Relaxed structures: amorphous SiO2/HfO2 with an oxide layer of 75% Sc and 25% Ca

Each slab has the added oxide between SiO2 below and HfO2 above. Learned potentials melted, quenched and relaxed it. DFT then relaxed only its middle, for up to 12 steps.

A slab (Ca2Hf24O107Sc6Si24), relaxed in r2SCAN:
163
Lattice="10.5 0 0 0 10.5 0 0 0 29" pbc="T T F"
O 7.074 5.351 5.446
O 8.519 3.264 5.517
O 4.987 6.878 5.606
O 9.658 9.838 5.638
O 0.181 1.954 5.785
O 0.359 4.674 5.798
O 10.15 7.222 5.809
O 5.812 2.971 5.884
O 3.707 4.437 5.921
O 2.232 6.563 5.876
O 7.643 7.976 5.887
Si 7.146 3.866 6.115
Si 6.57 6.749 6.096
Si 9.993 3.36 6.209
Si 3.713 6.039 6.269
Si 9.18 8.419 6.313
Si 0.029 0.477 6.437
Si 0.732 6.16 6.377
O 3.584 1.677 6.529
Si 4.358 3.107 6.618
O 1.559 10.446 6.646
Si 2.772 0.63 7.488
O 7.267 3.893 7.739
O 6.54 6.491 7.685
O 9.819 3.483 7.82
O 9.779 0.637 7.882
O 3.912 6.239 7.873
O 9.44 8.628 7.932
O 0.684 6.24 8.008
O 3.672 9.899 8.089
O 4.418 3.445 8.188
O 2.139 1.494 8.716
Si 8.556 4.02 8.694
Si 5.299 6.483 8.697
O 8.817 5.601 9.017
Si 9.726 9.904 8.958
Si 10.342 6.029 9.369
O 5.26 7.971 9.357
Si 4.467 9.457 9.448
O 5.587 0.122 9.665
Si 4.798 3.794 9.719
O 0.672 10.044 9.683
O 5.481 5.314 9.8
Si 1.32 1.002 10.059
O 8.634 9.85 10.116
O 8.55 3.368 10.168
O 10.434 7.432 10.196
O 5.785 2.67 10.325
O 0.341 4.758 10.291
O 0.188 2.092 10.35
O 3.56 3.923 10.756
O 3.709 9.207 10.817
Si 5.797 1.152 10.918
Si 10.039 3.444 10.882
O 2.102 0.867 11.43
O 7.23 0.847 11.575
Si 8.076 9.971 11.632
O 1.977 6.914 11.677
Si 0.467 7.458 11.73
Ca 5.41 7.552 11.767
O 4.787 0.886 12.123
O 7.433 8.549 12.077
Si 3.592 4.277 12.348
O 9.926 3.492 12.495
O 10.037 6.412 12.503
O 4.006 5.871 12.62
O 0.636 8.871 12.592
Hf 3.233 10.338 12.634
O 6.774 5.543 12.78
O 9.141 10.445 12.787
O 4.922 3.593 13.026
O 2.196 4.007 13.017
Si 2.84 6.949 13.044
O 3.631 8.327 13.227
Si 6.407 4.103 13.318
Sc 8.234 6.915 13.439
Hf 0.416 4.677 13.832
Si 10.135 9.54 13.756
O 7.31 3.128 14.085
Ca 9.161 1.972 14.203
O 1.917 6.396 14.275
O 2.942 0.683 14.383
O 9.324 8.367 14.459
O 0.201 0.183 14.732
O 9.311 5.555 14.695
O 7.062 7.374 15.055
O 0.443 3.185 15.173
Sc 1.686 1.299 15.662
O 3.918 8.125 15.941
Sc 9.093 6.865 16.152
Hf 5.632 6.822 16.313
Hf 2.397 6.882 16.281
O 4.057 5.479 16.387
O 0.51 7.654 16.48
O 6.818 5.362 16.782
O 2.206 2.628 17.282
O 1.959 10.465 17.379
O 9.015 2.686 17.482
O 1.799 5.279 17.49
O 9.367 5.295 17.516
O 5.663 0.212 17.567
O 9.088 10.4 17.593
Sc 0.286 3.764 17.663
Sc 3.999 9.313 17.692
O 5.529 3.143 17.794
O 5.743 8.088 17.845
Hf 3.673 3.979 17.874
O 8.495 7.803 17.937
Hf 7.276 9.457 17.923
Hf 7.449 3.916 17.971
Sc 0.309 9.11 17.964
O 2.682 7.804 18.171
Hf 2.075 1.186 19.105
Hf 9.168 1.298 19.121
Hf 5.477 1.456 19.192
O 0.399 2.377 19.169
Hf 9.176 6.349 19.235
Hf 1.901 6.343 19.296
O 0.281 7.627 19.342
O 7.35 2.266 19.369
O 3.696 2.423 19.357
O 3.57 5.109 19.504
O 3.811 10.355 19.515
O 0.297 5.038 19.634
O 7.586 5.061 19.586
O 0.363 10.385 19.613
O 7.351 10.206 19.661
O 2.072 1.007 21.293
O 5.577 1.004 21.293
O 9.075 1.007 21.296
O 2.072 6.258 21.295
O 5.577 6.254 21.29
O 9.078 6.255 21.29
O 2.076 3.728 21.49
O 5.575 3.727 21.483
O 9.076 3.727 21.492
O 2.075 8.98 21.492
O 5.576 8.976 21.486
O 9.075 8.978 21.487
Hf 0.326 4.843 21.779
Hf 3.826 4.842 21.774
Hf 7.326 4.841 21.773
Hf 0.324 10.094 21.779
Hf 3.826 10.092 21.776
Hf 7.326 10.094 21.777
Hf 2.075 2.256 22.879
Hf 5.575 2.256 22.876
Hf 9.075 2.256 22.883
Hf 2.074 7.506 22.88
Hf 5.576 7.504 22.876
Hf 9.075 7.505 22.876
O 3.825 0.959 23.248
O 3.827 6.208 23.249
O 7.326 6.21 23.246
O 0.325 0.961 23.254
O 7.326 0.961 23.253
O 0.326 3.404 23.306
O 3.826 3.401 23.301
O 7.322 3.404 23.303
O 0.323 6.211 23.253
O 0.322 8.653 23.304
O 3.826 8.651 23.303
O 7.324 8.652 23.303

A slab (Ca2Hf24O107Sc6Si24), relaxed in r2SCAN:
163
Lattice="10.5 0 0 0 10.5 0 0 0 29" pbc="T T F"
O 1.726 0.815 5.454
O 8.563 4.352 5.507
O 8.873 7.211 5.587
O 9.904 9.843 5.575
O 4.494 1.259 5.652
O 7.326 1.817 5.777
O 9.898 2.016 5.812
O 2.766 3.223 5.835
Si 0.227 0.651 6.116
Si 2.967 1.622 6.146
O 5.592 3.574 6.059
O 6.58 5.995 6.116
Si 8.563 2.838 6.193
Si 8.208 5.837 6.163
Si 5.797 2.002 6.32
O 1.761 5.754 6.339
Si 9.53 8.482 6.402
Si 2.728 4.519 6.788
Si 5.654 4.928 6.924
O 4.114 5.325 7.05
O 0.451 7.987 6.956
Si 1.43 6.865 7.49
O 8.553 8.902 7.616
O 0.432 0.506 7.731
O 2.876 1.287 7.74
O 8.64 5.703 7.734
O 8.455 3.114 7.807
O 5.712 1.647 7.891
O 2.737 7.598 8.121
O 2.188 3.916 8.204
O 6.353 4.644 8.37
Si 7.969 4.474 8.581
Si 1.719 0.686 8.715
O 0.811 6.047 8.742
O 6.681 10.021 9.034
Si 8.082 9.222 9.113
Si 5.93 0.928 9.348
O 2.336 9.824 9.298
Si 1.542 4.778 9.417
Si 2.946 8.379 9.507
O 9.166 10.263 9.848
O 0.974 1.288 10.006
O 0.316 3.992 10.05
O 8.004 7.866 9.996
O 4.511 8.305 9.954
O 8.192 4.25 10.109
O 4.499 0.767 10.166
O 6.859 1.676 10.454
O 2.665 5.207 10.521
Si 10.149 0.668 10.789
O 2.121 7.736 10.787
O 9.564 2.117 11.372
Si 10.407 3.493 11.508
Si 7.844 4.514 11.637
Si 2.704 6.416 11.611
Si 7.766 7.477 11.574
Si 4.879 8.258 11.556
O 7.162 5.949 11.742
Si 4.135 0.642 11.771
O 6.436 8.37 11.959
Si 6.876 1.719 12.109
O 4.215 6.859 12.085
O 0.058 10.396 12.126
O 4.14 9.562 12.195
O 2.739 1.238 12.297
O 9.384 4.572 12.254
O 7.08 3.337 12.405
O 1.241 3.408 12.351
O 9.117 7.516 12.42
O 5.326 1.397 12.566
O 7.875 0.737 12.865
O 1.783 6.262 12.897
Ca 0.643 8.436 12.957
Si 2.073 2.377 13.29
Sc 9.653 0.708 13.905
O 3.219 3.213 13.993
Sc 9.19 6.036 14.058
O 0.919 1.826 14.315
O 7.507 6.754 14.558
O 10.086 9.562 14.744
O 6.529 1.787 14.889
Sc 2.042 6.105 14.93
O 9.258 4.199 14.996
O 0.138 6.876 15.046
Sc 4.704 2.556 15.109
O 5.966 4.324 15.113
O 2.293 8.183 15.217
Ca 6.232 10.117 15.296
Hf 7.577 3.246 15.583
Hf 5.928 6.304 15.584
O 5.126 8.175 15.642
O 4.197 0.673 15.81
O 9.058 1.612 15.813
Sc 0.243 3.059 15.968
O 1.55 4.536 15.986
O 3.874 5.94 16.09
Sc 0.472 8.571 16.137
Hf 3.5 8.138 16.794
O 4.312 2.99 17.068
O 6.688 6.194 17.336
O 2.024 9.849 17.312
O 1.883 2.466 17.447
O 7.25 10.294 17.375
O 7.116 2.886 17.497
Hf 3.014 4.557 17.536
Hf 3.457 0.988 17.599
O 2.152 6.662 17.58
O 9.805 3.096 17.834
Hf 8.466 1.35 17.869
O 10.405 8.406 18.106
O 4.477 9.411 18.091
O 9.457 6.016 18.657
O 10.09 0.813 18.938
O 4.9 1.273 18.992
Hf 5.724 3.174 19.036
O 4.365 4.573 19.039
Hf 7.599 6.341 19.014
Hf 0.779 6.575 19.047
Hf 0.737 2.632 19.093
Hf 0.961 9.805 19.088
Hf 6.146 9.992 19.053
O 1.603 4.59 19.245
O 2.105 1.055 19.558
O 7.37 1.153 19.6
O 7.204 8.254 19.575
O 7.2 4.515 19.663
O 1.949 8.152 19.699
O 0.775 2.883 21.231
O 6.025 2.883 21.237
O 0.773 6.385 21.233
O 6.023 6.386 21.238
O 0.773 9.883 21.232
O 6.022 9.884 21.238
O 3.304 2.884 21.431
O 8.552 2.885 21.435
O 3.302 6.384 21.431
O 8.55 6.387 21.435
O 3.301 9.884 21.432
O 8.55 9.885 21.435
Hf 2.19 1.135 21.715
Hf 7.439 1.135 21.723
Hf 2.191 4.632 21.716
Hf 7.441 4.635 21.721
Hf 2.189 8.134 21.716
Hf 7.437 8.136 21.725
Hf 4.776 2.883 22.822
Hf 10.028 2.884 22.819
Hf 4.773 6.383 22.822
Hf 10.026 6.385 22.819
Hf 4.773 9.884 22.822
Hf 10.026 9.884 22.819
O 0.821 1.135 23.187
O 3.628 1.135 23.245
O 6.07 1.134 23.195
O 8.881 1.135 23.248
O 0.822 4.632 23.187
O 3.63 4.634 23.246
O 6.07 4.633 23.192
O 8.882 4.637 23.247
O 0.821 8.135 23.19
O 3.628 8.134 23.244
O 6.069 8.134 23.197
O 8.881 8.136 23.248

A slab (Ca2Hf24O107Sc6Si24), relaxed in r2SCAN:
163
Lattice="10.5 0 0 0 10.5 0 0 0 28" pbc="T T F"
O 9.453 1.031 5.038
O 0.976 9.902 5.03
O 2.692 1.472 5.051
O 9.105 8.671 5.237
O 3.424 9.337 5.224
O 3.265 4.152 5.273
O 4.354 6.725 5.297
O 8.498 3.562 5.42
Si 9.963 10.041 5.55
Si 2.359 10.477 5.646
O 0.69 3.065 5.669
O 5.934 4.643 5.708
Si 9.647 2.476 5.833
Si 2.338 2.895 5.801
O 8.193 6.123 5.764
Si 4.397 5.188 5.911
Si 4.208 8.184 6.044
Si 7.524 4.675 6.148
O 5.645 8.907 6.322
Si 8.807 7.499 6.37
O 10.143 7.243 7.234
O 9.979 10.101 7.172
O 2.252 0.192 7.278
O 9.347 2.107 7.396
O 2.799 2.696 7.358
O 3.351 7.867 7.397
O 7.481 0.161 7.524
O 3.961 5.355 7.48
O 7.769 8.031 7.477
Si 6.704 9.219 7.507
O 7.533 4.379 7.735
Si 9.003 0.622 7.954
Si 2.952 1.328 8.222
Si 3.072 6.487 8.232
O 1.5 6.109 8.365
O 4.458 0.77 8.486
Si 0.075 6.807 8.72
O 5.856 9.084 8.875
Si 8.194 4.69 9.191
O 9.376 5.795 9.205
O 1.978 1.429 9.519
O 9.16 0.699 9.554
Si 4.957 10.18 9.642
O 8.845 3.353 9.784
O 3.523 6.859 9.76
O 0.438 7.947 9.78
O 6.927 5.088 10.127
O 3.59 9.658 10.241
Si 9.106 1.989 10.554
Sc 1.98 8.738 10.719
O 5.979 0.129 10.851
Si 1.526 1.338 11.069
O 4.753 3.719 11.134
O 0.082 2.1 11.245
Si 3.641 6.518 11.341
Si 5.982 4.803 11.395
O 7.853 1.78 11.558
O 2.501 5.376 11.604
O 1.201 10.331 11.626
O 5.164 6.191 11.71
O 2.828 1.953 11.849
Si 6.59 0.927 12.116
O 3.148 7.789 12.223
Si 4.135 2.81 12.326
O 0.16 6.393 12.565
O 5.26 1.681 12.713
O 6.717 4.331 12.706
Si 1.464 5.485 12.844
O 0.959 3.979 13.113
O 9.391 8.531 13.37
O 7.211 0.212 13.463
Si 9.644 6.981 13.726
Sc 0.302 9.981 13.685
O 1.044 1.374 13.789
O 3.708 3.352 13.8
O 9.21 2.646 13.975
Si 0.308 2.778 14.005
O 8.163 6.369 13.966
O 2.368 6 14.144
Ca 3.285 0.8 14.234
Ca 7.027 8.432 14.215
O 2.034 9.335 14.326
Sc 6.802 4.977 14.521
Sc 3.45 8.002 14.457
O 4.83 9.561 14.742
O 5.467 6.568 14.895
Hf 7.937 1.514 15.013
O 10.439 6.712 15.108
O 6.568 2.953 15.154
Sc 2.66 4.357 15.204
O 9.634 10.344 15.404
O 0.822 3.302 15.459
O 3.992 1.274 16.481
O 4.166 4.666 16.588
O 3.932 8.055 16.617
O 6.692 0.834 16.665
O 8.939 2.065 16.707
Hf 5.119 9.959 16.719
O 6.761 4.97 16.759
O 6.572 8.358 16.78
Sc 5.355 2.918 16.864
Hf 5.392 6.531 16.945
O 1.388 8.361 16.881
O 1.634 4.933 16.979
Hf 0.296 6.582 17.01
O 1.104 1.236 17.14
Hf 0.076 9.925 17.136
Hf 0.068 3.158 17.393
O 9.533 5.025 17.419
O 9.415 7.934 17.537
Hf 2.733 1.24 18.35
Hf 7.888 1.357 18.389
Hf 7.862 4.649 18.431
Hf 2.738 8.239 18.4
Hf 7.764 8.498 18.444
O 3.873 9.997 18.356
O 9.077 10.231 18.423
O 3.902 2.933 18.479
Hf 2.951 4.733 18.475
O 4.034 6.471 18.565
O 6.556 3.021 18.66
O 6.877 6.575 18.803
O 9.114 3.006 18.91
O 1.422 3.11 18.905
O 1.39 6.608 18.891
O 1.402 9.955 18.912
O 6.569 10.108 18.903
O 2.542 1.307 20.535
O 7.793 1.306 20.537
O 2.542 4.801 20.533
O 7.791 4.803 20.538
O 2.54 8.306 20.53
O 7.79 8.304 20.536
O 0.014 1.31 20.731
O 5.264 1.302 20.725
O 0.012 4.805 20.729
O 5.264 4.799 20.73
O 0.013 8.306 20.731
O 5.263 8.3 20.727
Hf 1.132 3.057 21.019
Hf 6.382 3.051 21.018
Hf 1.127 6.555 21.015
Hf 6.378 6.551 21.018
Hf 1.129 10.057 21.017
Hf 6.379 10.052 21.018
Hf 3.796 1.301 22.119
Hf 9.045 1.306 22.122
Hf 3.793 4.799 22.119
Hf 9.044 4.803 22.122
Hf 3.791 8.3 22.116
Hf 9.041 8.304 22.121
O 4.943 3.048 22.544
O 2.501 3.055 22.494
O 7.75 3.055 22.495
O 10.193 3.057 22.548
O 4.938 6.549 22.542
O 2.497 6.556 22.486
O 7.746 6.557 22.493
O 10.189 6.553 22.544
O 2.498 10.052 22.49
O 4.94 10.051 22.54
O 7.748 10.055 22.493
O 10.19 10.056 22.543

A slab (Ca2Hf24O107Sc6Si24), relaxed in r2SCAN:
163
Lattice="10.5 0 0 0 10.5 0 0 0 29" pbc="T T F"
O 9.097 1.572 5.322
O 8.231 4.339 5.411
O 7.171 6.848 5.412
O 8.261 9.441 5.468
O 0.413 10.182 5.712
Si 9.341 0.075 5.973
Si 8.939 3.014 6.114
O 5.529 4.785 6.083
Si 7.1 5.345 6.093
Si 7.196 8.347 6.1
O 5.653 8.899 6.118
O 3.192 10.084 6.063
O 5.599 0.946 6.297
O 2.897 3.779 6.536
O 10.487 3.394 6.625
Si 4.717 10.113 6.683
Si 1.708 10.411 6.695
O 1.726 1.472 7.134
O 7.702 2.66 7.138
Si 4.393 4.19 7.141
Si 1.526 3.075 7.199
Si 6.295 1.896 7.435
O 9.164 0.213 7.591
O 7.702 8.119 7.63
O 7.541 5.536 7.652
O 5.116 2.912 7.837
O 1.435 9.415 7.952
O 4.487 10.1 8.292
O 4.138 5.215 8.374
O 6.744 0.899 8.626
Si 7.386 6.855 8.596
O 1.603 3.578 8.732
Si 8.28 0.438 8.912
O 5.848 6.997 9.095
Si 1.645 9.255 9.533
O 9.019 1.667 9.635
Si 4.853 5.825 9.709
O 1.309 7.701 9.694
O 8.408 6.735 9.825
Si 4.34 10.29 9.862
O 3.673 1.264 9.974
O 8.099 9.742 9.973
O 3.119 9.298 10.218
Si 1.203 3.985 10.255
O 0.753 10.344 10.375
O 3.698 6.528 10.591
O 10.167 3.651 10.661
O 5.638 4.703 10.657
O 1.283 5.501 10.711
Si 2.123 6.851 10.805
O 5.591 10.026 10.827
Si 9.097 2.491 10.992
O 2.401 3.328 11.12
Si 3.315 2.036 11.338
Si 7.123 9.706 11.312
O 7.587 2.971 11.437
Si 8.438 7.114 11.403
O 7.202 8.132 11.749
Si 6.032 3.51 11.757
O 9.823 7.855 11.764
Si 0.791 0.498 11.867
O 4.806 2.428 11.851
O 10.013 1.559 12.076
O 2.277 1.076 12.203
O 1.899 7.656 12.204
O 7.674 0.182 12.441
O 8.263 5.858 12.365
Si 0.49 8.184 12.812
O 0.396 9.851 12.961
O 6.021 4.005 13.306
Sc 6.909 5.697 13.733
Sc 8.891 0.591 14.01
O 5.476 6.907 14.319
O 0.329 7.584 14.276
O 2.76 6.308 14.947
O 7.795 2.036 15.124
O 10.366 1.685 15.229
O 7.807 4.778 15.243
O 8.085 9.729 15.162
O 2.263 9.825 15.324
O 2.495 2.72 15.375
Si 4.322 6.582 15.368
Sc 6.145 3.31 15.515
Hf 9.374 3.458 15.735
Ca 8.894 7.564 15.666
O 0.183 4.973 15.818
Hf 1.694 8.017 15.813
Sc 2.196 4.472 15.992
Hf 1.702 1.025 16.123
O 4.7 5.142 16.129
O 5.439 1.653 16.225
Sc 7.127 0.44 16.376
O 4.078 7.85 16.397
O 0.009 8.758 16.47
O 3.154 1.041 17.602
O 6.382 3.517 17.622
O 9.27 3.647 17.63
O 1.502 6.838 17.634
O 1.466 3.878 17.791
O 6.481 6.992 17.825
O 9.203 6.992 17.823
O 0.818 0.302 17.878
O 5.833 10.233 17.918
O 8.408 0.293 17.967
Hf 10.414 5.333 18.132
Hf 5.389 5.218 18.193
Hf 4.965 8.388 18.185
Hf 4.9 1.932 18.253
Sc 10 9.326 18.27
O 4.016 3.784 18.57
O 4.045 6.591 18.939
O 3.302 9.027 19.067
Hf 2.195 0.262 19.366
Ca 7.935 3.423 19.437
Hf 7.877 6.907 19.464
Hf 2.232 7.244 19.476
Hf 7.231 10.297 19.51
Hf 2.277 3.379 19.552
O 9.121 5.349 19.705
O 8.617 8.804 19.7
O 6.342 1.663 19.798
O 3.568 1.711 19.89
O 6.412 5.32 19.904
O 1.282 5.35 19.88
O 0.923 8.847 19.864
O 0.97 1.889 19.982
O 6.068 8.656 19.954
O 2.172 0.048 21.603
O 7.425 0.055 21.61
O 7.425 3.546 21.61
O 2.175 3.551 21.605
O 2.174 7.049 21.608
O 7.424 7.05 21.609
O 10.146 0.049 21.799
O 4.897 0.051 21.799
O 4.897 3.549 21.803
O 10.147 3.551 21.801
O 4.898 7.049 21.804
O 10.146 7.05 21.802
Hf 0.761 1.8 22.085
Hf 6.014 1.8 22.095
Hf 0.762 5.301 22.091
Hf 6.011 5.299 22.093
Hf 0.762 8.8 22.089
Hf 6.011 8.801 22.09
Hf 3.425 0.048 23.189
Hf 8.677 0.049 23.193
Hf 3.425 3.548 23.191
Hf 8.677 3.549 23.194
Hf 3.426 7.048 23.192
Hf 8.676 7.049 23.193
O 2.131 1.8 23.558
O 4.572 1.797 23.617
O 7.382 1.803 23.573
O 9.825 1.798 23.614
O 2.131 5.3 23.566
O 4.573 5.298 23.617
O 7.382 5.301 23.566
O 9.823 5.299 23.617
O 2.131 8.804 23.564
O 4.572 8.799 23.614
O 7.381 8.803 23.564
O 9.823 8.8 23.617

A slab (Ca2Hf24O107Sc6Si24), relaxed in r2SCAN:
163
Lattice="10.5 0 0 0 10.5 0 0 0 29" pbc="T T F"
O 8.393 4.509 5.307
O 8.244 7.063 5.297
O 7.973 9.884 5.381
O 0.347 5.81 5.518
O 7.394 2.097 5.649
O 5.726 4.216 5.782
O 3.001 4.612 5.811
Si 9.213 5.822 5.833
O 9.852 1.128 5.985
Si 7.237 3.66 6.086
Si 8.273 8.459 6.138
Si 8.248 0.815 6.158
O 0.649 3.451 6.229
Si 1.443 4.853 6.322
O 4.195 2.248 6.418
Si 4.308 3.884 6.505
O 9.821 8.393 6.575
Si 0.405 1.994 6.865
O 1.873 1.411 7.116
O 1.326 9.439 7.385
Si 3.43 1.327 7.506
O 9.158 5.789 7.46
O 7.431 8.527 7.554
O 3.8 10.243 7.61
O 7.784 0.582 7.711
O 7.485 3.846 7.698
O 1.698 5.361 7.852
Si 0.031 8.687 7.978
O 4.382 4.26 8.109
O 3.086 7.684 8.172
Si 2.68 9.255 8.233
O 10.147 2.132 8.261
Si 8.338 4.94 8.556
Si 7.905 9.722 8.592
Si 1.965 6.646 8.791
O 0.535 7.417 8.848
O 9.495 9.501 8.922
O 3.798 1.893 8.978
Si 4.427 3.323 9.449
O 7.332 5.679 9.595
Si 10.12 2.717 9.755
O 8.852 3.875 9.796
O 2.463 9.778 9.751
O 7.045 9.712 9.919
O 0.908 3.65 9.958
O 5.935 3.429 10.111
O 2.151 6.032 10.274
O 3.468 3.865 10.612
O 9.866 1.517 10.748
Si 7.075 4.435 10.651
Si 1.994 4.507 10.82
Si 2.515 10.191 11.351
Si 7.132 10.008 11.541
O 2.928 1.216 11.721
O 0.92 10.024 11.776
Si 10.036 0.372 11.939
O 6.621 0.941 11.899
O 8.746 9.879 11.93
O 3.531 9.052 11.978
O 7.288 4.648 12.167
O 6.248 8.789 12.24
O 1.64 4.278 12.363
O 4.764 6.595 12.506
Si 4.765 8.255 12.732
Sc 2.766 2.714 13.083
O 10.115 1.284 13.265
Ca 6.068 2.271 13.444
O 4.397 3.913 13.369
O 9.728 6.939 13.672
Si 4.622 5.508 13.786
Sc 7.996 5.979 13.798
Ca 0.809 5.224 14.305
O 4.568 8.437 14.318
O 2.525 1.122 14.375
O 9.002 4.366 14.418
O 3.28 5.964 14.584
O 5.997 5.679 14.68
O 5.126 0.655 14.962
Hf 0.513 1.289 15.02
O 1.429 3.218 15.205
O 7.089 2.573 15.333
O 0.244 9.772 15.329
Hf 9.891 7.987 15.389
Si 3.622 0.711 15.541
O 7.981 7.127 15.527
Si 8.445 3.423 15.588
O 1.098 6.994 15.706
Hf 3.218 7.717 15.668
O 9.588 2.401 16.125
O 3.016 9.794 16.07
Sc 6.528 10.066 16.315
O 8.289 0.168 16.68
O 3.469 1.804 16.775
O 7.883 4.303 16.844
Hf 6.454 6.433 16.793
O 4.663 7.427 16.96
O 0.897 1.17 17.076
Sc 6.277 2.933 17.257
O 10.461 4.841 17.272
Hf 1.375 3.277 17.355
O 5.322 4.683 17.375
O 10.067 8.08 17.548
O 6.923 8.437 17.538
Sc 1.307 9.719 17.542
O 5.672 0.879 17.609
O 2.342 7.951 17.569
O 2.464 5.075 17.702
Hf 0.953 6.502 18.015
Hf 9.446 1.13 18.062
O 7.684 6.103 18.359
O 7.838 2.374 18.552
Hf 8.974 4.469 18.727
Hf 3.849 1.249 18.79
O 2.838 10.063 18.84
O 2.655 2.874 18.938
O 10.407 2.885 18.872
Hf 4.012 4.628 18.927
Hf 8.386 7.942 18.932
Hf 3.719 8.159 19.093
O 0.25 10.418 19.144
Sc 6.791 0.646 19.268
O 5.197 2.863 19.319
O 8.365 10.078 19.318
O 9.986 6.165 19.45
O 4.797 6.472 19.436
O 1.936 7.058 19.776
O 5.218 9.961 19.751
O 7.175 7.444 20.502
O 9.527 8.297 20.723
O 8.921 4.162 20.819
O 3.821 4.702 21.016
O 6.452 1.321 21.125
O 6.349 4.768 21.134
O 3.888 8.172 21.14
Hf 10.246 10.232 21.09
O 3.838 1.323 21.176
O 9.159 1.425 21.153
Hf 0.397 6.791 21.341
O 1.067 4.795 21.359
Hf 5.329 3.049 21.511
Hf 5.435 6.582 21.541
Hf 10.497 2.993 21.618
O 1.139 1.136 21.683
O 1.161 8.74 21.889
Hf 5.235 10.262 21.854
Hf 8.01 8.004 22.213
O 6.034 8.531 22.343
Hf 7.921 4.696 22.537
O 9.313 6.428 22.549
Hf 7.789 1.382 22.69
Hf 2.615 4.798 22.661
O 8.749 9.903 22.652
Hf 2.714 1.518 22.822
Hf 2.855 8.145 22.798
O 6.683 3.135 23.02
O 6.883 6.37 23.039
O 3.962 3.119 23.052
O 4.04 6.41 23.061
O 1.585 6.554 23.102
O 1.484 3.128 23.224
O 9.158 3.052 23.171
O 3.416 10.1 23.247
O 6.173 0.439 23.429

A slab (Ca2Hf24O107Sc6Si24), relaxed in r2SCAN:
163
Lattice="10.5 0 0 0 10.5 0 0 0 29" pbc="T T F"
O 4.413 2.258 5.442
O 3.94 5.146 5.492
O 2.058 3.404 5.63
O 4.41 7.723 5.746
O 5.436 10.142 5.833
O 2.868 0.084 5.902
O 1.858 6.798 5.901
O 9.622 7.086 5.95
Si 3.628 3.621 5.976
O 0.536 1.276 6.139
O 7.02 7.79 6.107
Si 4.308 0.776 6.19
Si 3.434 6.524 6.228
O 0.703 9.109 6.32
Si 5.616 8.594 6.397
O 10.113 3.799 6.471
Si 0.883 2.815 6.56
O 7.891 5.193 6.58
Si 0.564 7.515 6.578
Si 1.424 10.497 6.639
Si 8.194 6.815 6.701
Si 8.693 3.921 7.245
O 8.135 2.381 7.292
O 3.928 3.719 7.564
O 4.317 1.161 7.782
O 3.536 6.479 7.838
O 5.439 8.671 8.014
O 1.507 2.741 8.076
O 0.491 7.145 8.174
O 1.609 0.13 8.261
O 6.822 0.281 8.31
O 8.406 7.182 8.282
Si 4.563 2.6 8.519
Si 7.302 1.797 8.576
O 6.127 2.892 8.617
O 8.848 4.271 8.805
Si 1.221 1.483 9.063
Si 9.74 7.282 9.22
Si 6.03 9.64 9.164
O 10.13 1.423 9.26
Si 3.468 6.591 9.451
O 4.716 10.342 9.925
O 4.152 2.916 10.04
O 3.39 8.132 10.001
O 2.178 5.827 10.108
O 7.85 1.744 10.182
O 4.785 5.915 10.162
O 9.834 8.514 10.189
Si 8.855 4.569 10.377
O 9.559 6.032 10.367
O 6.714 8.819 10.368
O 1.928 1.743 10.482
Si 9.456 1.804 10.668
Si 3.734 9.434 10.882
O 7.41 4.451 11.012
O 9.745 3.347 11.083
Si 3.109 2.582 11.252
O 2.382 10.048 11.556
O 10.092 0.747 11.725
Sc 6.222 3.002 11.656
Si 2.145 5.483 11.711
Si 4.95 5.86 11.806
O 2.39 3.873 11.867
Si 6.286 8.544 11.94
O 4.079 1.782 12.243
O 6.071 6.96 12.225
Ca 9.425 7.585 12.156
O 4.768 9.205 12.172
Si 0.947 0.014 12.319
O 3.446 6.258 12.356
O 5.272 4.452 12.494
O 0.797 5.893 12.465
O 7.495 9.035 12.853
O 0.479 9.088 12.92
O 7.264 2.349 13.212
O 1.442 0.893 13.584
O 8.65 5.498 13.784
Sc 3.606 0.576 13.856
Ca 7.386 0.194 14.336
Sc 0.241 5.502 14.317
Hf 7.98 3.754 14.473
O 9.859 7.478 14.711
Hf 1.126 8.667 14.771
O 5.307 0.415 14.94
O 9.711 3.072 14.887
O 1.823 6.818 14.919
O 3.087 9.327 15.001
O 3.134 1.984 15.119
O 1.601 4.277 15.176
Sc 1.184 2.323 15.315
Hf 8.036 7.156 15.449
O 6.594 8.558 15.533
O 6.523 3.166 16.046
O 7.558 5.273 16.006
O 0.051 9.774 15.971
Hf 2.82 5.62 16.216
Hf 4.755 9.165 16.219
Sc 4.685 2.134 16.321
O 3.757 3.983 16.939
O 4.143 7.234 16.881
O 4.265 0.325 17.244
Si 6.858 4.362 17.167
O 1.109 1.472 17.336
O 8.467 7.324 17.297
O 1.453 5.883 17.516
O 8.57 1.139 17.553
Hf 10.114 0.013 17.73
O 5.733 5.272 17.925
O 5.259 2.344 18.333
O 7.822 3.854 18.341
O 5.356 9.005 18.491
Sc 4.442 3.987 18.906
Hf 5.044 7.079 18.874
O 9.671 9.098 18.992
Hf 5.025 0.487 19.103
O 0.069 3.57 19.128
Hf 1.495 2.051 19.233
Hf 8.505 2.245 19.23
Hf 8.705 7.455 19.249
Hf 1.282 5.18 19.287
O 2.621 3.653 19.422
O 3.438 6.098 19.639
O 10.244 1.067 19.698
O 6.818 6.721 19.745
O 3.172 0.885 19.767
O 6.915 1.02 19.788
O 10.172 6.26 19.791
O 1.503 2.366 21.405
O 5.005 2.363 21.402
O 8.505 2.363 21.403
O 1.504 7.616 21.412
O 5.003 7.614 21.407
O 8.509 7.613 21.41
O 1.506 5.09 21.605
O 5.005 5.09 21.603
O 8.508 5.088 21.602
O 1.506 10.338 21.602
O 5.007 10.338 21.599
O 8.51 10.337 21.602
Hf 3.256 0.953 21.887
Hf 6.759 0.951 21.887
Hf 10.257 0.953 21.889
Hf 3.256 6.204 21.895
Hf 6.757 6.202 21.893
Hf 10.256 6.204 21.896
Hf 1.505 3.616 22.991
Hf 5.005 3.614 22.988
Hf 8.506 3.614 22.989
Hf 1.506 8.869 22.995
Hf 5.007 8.867 22.991
Hf 8.508 8.866 22.993
O 3.258 2.322 23.358
O 6.756 2.322 23.356
O 10.253 2.321 23.361
O 3.255 4.762 23.418
O 6.756 4.762 23.416
O 10.256 4.761 23.418
O 3.262 7.573 23.367
O 6.754 7.574 23.362
O 10.254 7.571 23.371
O 3.256 10.015 23.415
O 6.758 10.015 23.414
O 10.259 10.013 23.418
